Relaxed structures: Ni(001) on Sc2O3(110) (bixbyite structure)

The metal film is strained to fit the substrate, and the learned potential PET-MAD placed it. DFT then relaxed the substrate's upper half and the film's two nearest planes, with the rest of the film rigid.

The strained film alone (48 Ni atoms), relaxed in r2SCAN+rVV10:
48
Lattice="-2.8328 8.0123 0 -8.4983 0 0 0 0 30.9307" pbc="T T F"
Ni -6.679 0.422 19.849
Ni -8.758 1.893 19.848
Ni -5.27 2.43 19.846
Ni -7.337 3.892 19.847
Ni -3.847 4.433 19.847
Ni -5.923 5.897 19.846
Ni -2.425 6.43 19.837
Ni -4.509 7.902 19.847
Ni -4.178 0.157 20.218
Ni -2.764 2.16 20.219
Ni -9.842 4.163 20.217
Ni -8.425 6.164 20.218
Ni -8.428 0.158 21.594
Ni -7.012 2.16 21.59
Ni -5.594 4.163 21.592
Ni -4.179 6.166 21.59
Ni -2.459 0.443 21.969
Ni -4.482 1.872 21.97
Ni -1.044 2.447 21.969
Ni -3.064 3.876 21.969
Ni -8.124 4.45 21.97
Ni -10.146 5.879 21.968
Ni -6.708 6.453 21.97
Ni -8.729 7.881 21.97
Ni -4.178 0.156 23.756
Ni -0.873 0.824 23.756
Ni -6.067 1.492 23.756
Ni -2.762 2.159 23.756
Ni -7.955 2.827 23.756
Ni -4.65 3.495 23.756
Ni -9.844 4.162 23.756
Ni -6.539 4.83 23.756
Ni -3.234 5.498 23.756
Ni -8.427 6.165 23.756
Ni -5.122 6.833 23.756
Ni -10.316 7.501 23.756
Ni -2.526 0.49 25.489
Ni -7.719 1.158 25.489
Ni -4.414 1.826 25.489
Ni -1.109 2.493 25.489
Ni -6.303 3.161 25.489
Ni -2.998 3.829 25.489
Ni -8.191 4.496 25.489
Ni -4.886 5.164 25.489
Ni -10.08 5.832 25.489
Ni -6.775 6.499 25.489
Ni -3.47 7.167 25.489
Ni -8.663 7.835 25.489

The substrate's slab alone (48 O and 32 Sc atoms), relaxed in r2SCAN+rVV10:
80
Lattice="-2.8328 8.0123 0 -8.4983 0 0 0 0 30.9307" pbc="T T F"
O -3.142 1.201 5.5
O -3.72 6.732 5.508
Sc -7.443 5.086 5.617
O -8.065 7.026 5.58
O -6.386 3.327 5.669
Sc -4.467 2.662 5.793
O -9.337 4.728 5.83
Sc -10.151 6.725 5.796
O -7.642 0.672 5.874
Sc -1.221 0.722 5.96
O -3.653 3.979 7
Sc -6.903 7.855 7.01
Sc -7.137 2.012 7.245
O -6.36 5.746 7.156
O -9.188 2.316 7.304
Sc -4.261 5.977 7.326
O -5.024 1.665 7.42
Sc -1.625 4.112 7.621
O -2.196 6.198 7.683
O -4.843 7.965 7.674
O -7.681 0.731 8.933
Sc -4.477 3.147 8.887
O -7.677 7.304 8.915
O -6.605 3.238 8.996
Sc -1.202 1.279 9.107
Sc -6.884 5.287 9.134
O -8.908 4.862 9.195
O -2.437 3.002 9.269
O -4.722 5.174 9.267
Sc -9.705 6.878 9.362
O -2.162 0.096 10.507
Sc -6.889 1.864 10.559
O -4.737 2.042 10.587
Sc -1.422 4.009 10.836
O -2.42 5.863 10.77
Sc -7.082 8.01 10.808
O -8.91 2.149 10.91
O -6.601 5.97 11.083
Sc -4.452 6.153 11.085
O -9.168 7.912 11.157
Sc -1.623 1.147 12.319
O -6.604 2.821 12.402
O -8.908 4.99 12.41
O -2.429 3.14 12.473
Sc -4.459 2.721 12.59
Sc -10.119 6.715 12.57
O -3.655 0.722 12.72
O -4.739 4.774 12.662
O -3.655 7.283 12.732
Sc -6.884 4.873 12.848
O -0.678 1.776 14.045
O -9.3 7.995 13.977
Sc -9.713 3.85 14.051
Sc -7.085 2.002 14.259
Sc -4.259 6.008 14.293
O -6.333 6.34 14.259
O -2.172 5.66 14.366
Sc -4.47 0.152 14.513
O -5.009 2.231 14.574
O -7.677 4.009 14.651
Sc -10.151 7.106 15.805
O -2.044 3.248 15.867
O -4.857 4.715 15.919
O -3.761 7.242 15.9
O -7.569 1.198 16.133
Sc -1.217 1.267 16.063
Sc -6.862 5.294 16.142
O -3.283 0.88 16.156
O -8.081 7.011 16.218
Sc -4.114 2.84 16.459
O -7.792 4.085 17.477
Sc -4.012 5.781 17.463
O -10.416 5.99 17.46
Sc -1.465 3.984 17.646
Sc -7.094 7.987 17.61
O -5.344 1.708 17.816
Sc -7.347 2.216 17.805
O -5.894 6.429 17.837
O -0.845 1.958 17.983
O -3.442 3.922 18.064

The strained film alone (48 Ni atoms), relaxed in r2SCAN+rVV10:
48
Lattice="-2.8328 8.0123 0 -8.4983 0 0 0 0 30.9307" pbc="T T F"
Ni -6.761 0.485 20.154
Ni -3.456 1.153 20.154
Ni -8.65 1.821 20.154
Ni -5.345 2.489 20.154
Ni -2.04 3.156 20.154
Ni -7.233 3.824 20.154
Ni -3.929 4.492 20.154
Ni -9.122 5.159 20.154
Ni -5.817 5.827 20.154
Ni -2.512 6.495 20.154
Ni -7.706 7.162 20.154
Ni -4.401 7.83 20.154
Ni -8.414 0.152 21.886
Ni -5.109 0.819 21.886
Ni -1.804 1.487 21.886
Ni -6.997 2.155 21.886
Ni -3.692 2.822 21.886
Ni -8.886 3.49 21.886
Ni -5.581 4.158 21.886
Ni -2.276 4.825 21.886
Ni -7.469 5.493 21.886
Ni -4.165 6.161 21.886
Ni -9.358 6.829 21.886
Ni -6.053 7.496 21.886
Ni -6.762 0.485 23.701
Ni -3.457 1.153 23.701
Ni -8.65 1.82 23.701
Ni -5.345 2.488 23.701
Ni -2.04 3.156 23.701
Ni -7.234 3.823 23.701
Ni -3.929 4.491 23.701
Ni -9.122 5.159 23.701
Ni -5.817 5.827 23.701
Ni -2.512 6.494 23.701
Ni -7.706 7.162 23.701
Ni -4.401 7.83 23.701
Ni -8.414 0.151 25.435
Ni -5.109 0.819 25.435
Ni -1.804 1.487 25.435
Ni -6.998 2.154 25.435
Ni -3.693 2.822 25.435
Ni -8.886 3.49 25.435
Ni -5.581 4.157 25.435
Ni -2.276 4.825 25.435
Ni -7.47 5.493 25.435
Ni -4.165 6.16 25.435
Ni -9.358 6.828 25.435
Ni -6.053 7.496 25.435
